Relaxed structures from a DFT study of the aqueous cleavage of the Si-O bond of Si(NHSiH3)2(OH)-OSiH3 (a cluster model of silicon oxynitride) by acid hydrolysis with H3O⁺; 3 further explicit waters

They can include metastable forms and fragments. Learned potentials proposed many of the starting structures.

The reactants' complex (21 H, 2 N, 6 O and 4 Si atoms, charge +1, singlet), relaxed in B3LYP-D4 in a continuum of water:
33
pbc="F F F"
O -1.807 -0.175 -0.447
Si -0.418 0.371 -1.053
N -0.565 1.89 -1.775
Si 0.001 2.392 -3.346
N 0.738 0.468 0.35
Si 2.295 1.384 0.127
O 0.315 -0.596 -2.115
Si 0.957 -2.003 -2.687
O 0.982 -2.25 0.977
O -1.912 -0.594 3.73
O -0.717 1.57 2.445
O -1.73 -2.053 1.428
H -1.828 -0.903 0.238
H -1.11 2.588 -1.266
H 1.458 2.151 -3.48
H -0.686 1.665 -4.442
H -0.283 3.841 -3.465
H 0.947 -0.523 0.65
H 2.84 0.995 -1.186
H 1.955 2.817 0.188
H 3.177 0.974 1.236
H 0.995 -1.912 -4.163
H 0.108 -3.142 -2.267
H 2.327 -2.163 -2.151
H 1.478 -2.465 1.781
H -0.188 2.073 3.082
H 0.033 -2.353 1.221
H -2.803 -0.416 4.074
H -1.421 -0.961 4.483
H 0.221 0.886 1.175
H -1.127 0.841 2.966
H -2.362 -2.787 1.39
H -1.868 -1.608 2.301

The products' complex (21 H, 2 N, 6 O and 4 Si atoms, charge +1, singlet), relaxed in B3LYP-D4 in a continuum of water:
33
pbc="F F F"
O -0.293 0.364 -0.597
Si -0.775 1.035 0.841
N 1.015 1.838 0.95
Si 1.715 2.493 -0.588
N -2.552 0.199 0.726
Si -2.651 -1.593 0.99
O 1.569 -1.575 -0.488
Si 2.091 -2.263 -1.902
O 2.822 -0.3 1.608
O -0.577 0.181 2.248
O -2.052 -0.915 -2.127
O -1.551 2.497 0.86
H -0.95 -0.071 -1.204
H 1.679 1.103 1.289
H 0.635 3.151 -1.348
H 2.326 1.373 -1.321
H 2.743 3.483 -0.197
H -3.14 0.669 1.426
H -2.813 -1.795 2.442
H -3.841 -2.082 0.264
H -1.418 -2.218 0.482
H 2.778 -1.269 -2.765
H 3.038 -3.334 -1.519
H 0.949 -2.838 -2.657
H 2.636 -0.762 2.439
H 2.464 -0.885 0.901
H -2.98 0.449 -0.174
H -2.365 -0.42 -2.9
H 1.036 2.556 1.685
H 0.276 0.189 2.704
H 0.884 -0.859 -0.547
H -1.647 -1.719 -2.491
H -1.051 3.318 0.969

An intermediate (21 H, 2 N, 6 O and 4 Si atoms, charge +1, singlet), relaxed in B3LYP-D4 in a continuum of water:
33
pbc="F F F"
O -1.01 0.169 1.852
Si 0.184 0.239 0.726
N 0.994 1.722 1.758
Si 2.334 2.64 0.961
N -0.565 -1.276 -0.317
Si 0.551 -2.042 -1.514
O 1.542 -0.669 0.922
Si 2.926 -1.212 1.603
O -3.259 -0.549 -1.533
O -1.368 0.983 -2.831
O -3.442 -0.844 1.218
O 0.116 1.283 -0.543
H -1.881 -0.255 1.641
H 0.226 2.371 1.97
H 1.722 3.717 0.163
H 3.108 1.699 0.129
H 3.185 3.197 2.035
H -1.462 -1.021 -0.766
H 1.36 -3.045 -0.797
H 1.383 -0.984 -2.115
H -0.289 -2.69 -2.546
H 3.901 -1.507 0.528
H 3.483 -0.172 2.507
H 2.649 -2.442 2.382
H -3.556 -1.262 -2.118
H -2.698 0.038 -2.091
H -0.83 -1.992 0.371
H -0.949 0.547 -3.591
H 1.285 1.372 2.679
H -1.624 1.861 -3.157
H -3.492 -0.697 0.246
H -4.136 -0.282 1.597
H -0.388 1.105 -1.369

An intermediate (21 H, 2 N, 6 O and 4 Si atoms, charge +1, singlet), relaxed in B3LYP-D4 in a continuum of water:
33
pbc="F F F"
O 0.959 0.838 -0.287
Si -0.552 -0.282 -0.298
N -0.52 -0.253 -2.017
Si 0.795 0.104 -3.092
N -2.122 -1.497 -0.274
Si -2.366 -2.423 1.261
O 0.318 -1.425 0.522
Si 1.549 -2.503 0.392
O 2.371 0.896 1.914
O -0.566 3.144 1.722
O 0.622 3.371 -0.737
O -1.452 0.748 0.621
H 1.517 0.827 0.554
H -1.332 -0.638 -2.498
H 1.13 1.548 -3.155
H 0.364 -0.332 -4.445
H 2.031 -0.632 -2.726
H -2.033 -2.172 -1.045
H -1.506 -3.619 1.186
H -3.792 -2.816 1.308
H -2.03 -1.557 2.404
H 2.816 -1.811 0.055
H 1.688 -3.191 1.696
H 1.244 -3.498 -0.667
H 0.835 1.814 -0.54
H -0.013 3.568 -1.444
H 3.216 0.425 1.838
H 1.907 0.456 2.645
H -1.285 3.687 2.082
H -2.962 -0.948 -0.5
H 0.135 3.519 0.106
H 0.09 3.083 2.435
H -1.058 1.57 0.985

An intermediate (21 H, 2 N, 6 O and 4 Si atoms, charge +1, singlet), relaxed in B3LYP-D4 in a continuum of water:
33
pbc="F F F"
O 0.529 -2.124 -0.238
Si 0.285 -0.423 -0.211
N -1.614 -0.713 -0.63
Si -2.222 -0.059 -2.203
N 2.168 -0.12 0.344
Si 2.589 0.147 2.082
O 0.666 -0.206 -1.865
Si 1.41 -1.132 -2.993
O -1.628 0.958 3.021
O -0.163 -0.603 1.638
O -2.39 2.325 0.834
O -0.033 1.254 0.058
H 1.042 -2.536 0.469
H -2.18 -0.328 0.136
H -3.7 -0.11 -2.129
H -1.744 -0.945 -3.279
H -1.771 1.333 -2.36
H 2.736 -0.895 -0.021
H 4.019 0.531 2.11
H 1.759 1.244 2.608
H 2.393 -1.128 2.795
H 1.558 -0.309 -4.22
H 2.761 -1.552 -2.537
H 0.629 -2.347 -3.337
H -2.002 1.581 2.343
H -0.73 0.066 2.183
H 2.482 0.696 -0.196
H -2.347 3.293 0.824
H -1.786 -1.725 -0.594
H -0.386 -1.498 1.938
H -1.518 2.015 0.475
H -1.105 1.51 3.624
H 0.294 1.8 -0.672

An intermediate (21 H, 2 N, 6 O and 4 Si atoms, charge +1, singlet), relaxed in B3LYP-D4 in a continuum of water:
33
pbc="F F F"
O 0.115 -2.257 -0.498
Si 0.216 -0.569 -0.223
N -1.695 -0.287 -0.675
Si -2.717 -1.777 -0.733
N 2.125 -0.661 0.264
Si 3.308 -0.889 -1.085
O 0.31 1.297 0.101
Si 0.538 2.455 -1.126
O -2.211 0.568 2.723
O -0.227 -0.726 1.434
O -0.16 2.286 2.394
O 0.708 -0.102 -1.812
H 0.409 -2.566 -1.365
H -1.771 0.204 -1.575
H -4.116 -1.307 -0.873
H -2.566 -2.516 0.531
H -2.335 -2.554 -1.925
H 2.373 0.174 0.808
H 2.839 -1.984 -1.952
H 3.494 0.39 -1.786
H 4.582 -1.288 -0.437
H 1.895 2.39 -1.69
H -0.523 2.363 -2.146
H 0.382 3.729 -0.382
H -2.375 0.173 3.593
H -1.549 -0.025 2.281
H 2.219 -1.432 0.935
H -0.986 1.809 2.668
H -2.093 0.369 0.008
H -0.185 -1.642 1.74
H 0.13 1.675 1.054
H -0.404 3.221 2.315
H 0.271 -0.521 -2.566
